Relaxed structures: GaAs/Al0.0625Ga0.9375As0.625P0.375 on GaAs(001)

Each layer is strained to the substrate's lattice, and an alloy is one quasirandom cell.

A superlattice of the two layers (Al2As37Ga46P11), relaxed in r2SCAN:
96
Lattice="7.9917 0 0 0 7.9917 0 0 0 33.4442" pbc="T T T"
Ga 0.012 3.999 0.666
Ga 3.984 4.034 0.696
Ga 0.013 7.988 0.666
Ga 3.984 7.953 0.695
As 1.991 4.003 2.108
As 6.001 4.003 2.084
As 1.991 7.984 2.108
As 6.001 7.984 2.083
Ga 1.997 1.998 3.511
Ga 5.994 1.998 3.494
Ga 1.989 5.994 3.526
Ga 6.003 5.994 3.51
As 4 1.998 4.92
As 7.988 1.998 4.922
As 4 5.994 4.924
As 7.988 5.994 4.94
Ga 3.997 0.001 6.339
Ga 7.99 0.003 6.346
Ga 3.997 3.995 6.339
Ga 7.99 3.992 6.346
As 1.999 0.001 7.76
As 5.992 0.001 7.76
As 1.999 3.995 7.76
As 5.992 3.995 7.76
Ga 1.999 1.998 9.179
Ga 5.993 1.998 9.176
Ga 1.998 5.994 9.178
Ga 5.993 5.994 9.174
As 3.999 1.998 10.593
As 7.988 1.998 10.595
As 3.999 5.994 10.595
As 7.988 5.994 10.595
Ga 4 0.002 12.011
Ga 7.988 0 12.013
Ga 4 3.994 12.01
Ga 7.988 3.996 12.013
As 1.999 0.002 13.418
As 5.992 0.001 13.441
As 2 3.993 13.416
As 5.991 3.994 13.439
Ga 1.997 1.999 14.836
Ga 2.005 5.992 14.823
Ga 5.994 1.999 14.867
Ga 5.988 5.992 14.859
As 0.019 5.998 16.246
As 0.017 1.996 16.27
As 3.977 1.998 16.27
As 3.977 5.993 16.269
Ga 3.943 0.001 17.689
Ga 0.051 4.01 17.667
Ga 3.943 3.995 17.688
Al 0.052 7.981 17.673
P 1.988 4.002 19.048
As 6.001 4.003 19.037
P 1.99 7.985 19.05
As 6.001 7.983 19.035
Ga 1.957 1.999 20.368
Ga 6.037 1.997 20.427
Ga 1.995 5.992 20.395
Ga 5.993 5.994 20.459
P 0.011 5.994 21.747
P 3.983 5.993 21.749
P 0.013 1.998 21.75
As 3.985 2 21.768
Ga 0.007 3.999 23.069
Ga 3.99 4.053 23.12
Ga 3.99 7.936 23.12
Ga 0.007 7.989 23.069
As 1.983 4.013 24.509
As 6.009 4.013 24.51
As 1.982 7.976 24.51
As 6.01 7.976 24.512
Ga 1.995 2 25.893
Ga 5.997 2 25.911
Ga 1.946 5.993 25.941
Ga 6.048 5.993 25.958
As 0.013 1.998 27.322
As 3.982 1.998 27.318
P 0.015 5.995 27.319
As 3.983 5.994 27.317
Ga 0.047 4.049 28.685
Ga 3.947 3.998 28.735
Al 0.047 7.94 28.687
Ga 3.947 7.989 28.736
P 1.98 4.011 30.075
As 6.009 4.012 30.075
P 1.98 7.975 30.075
As 6.01 7.973 30.072
Ga 1.942 1.998 31.378
Ga 1.996 5.992 31.433
Ga 6.053 1.996 31.453
Ga 5.992 5.994 31.51
P 0.02 1.998 32.788
As 3.98 1.999 32.768
P 0.016 5.993 32.791
P 3.977 5.993 32.791
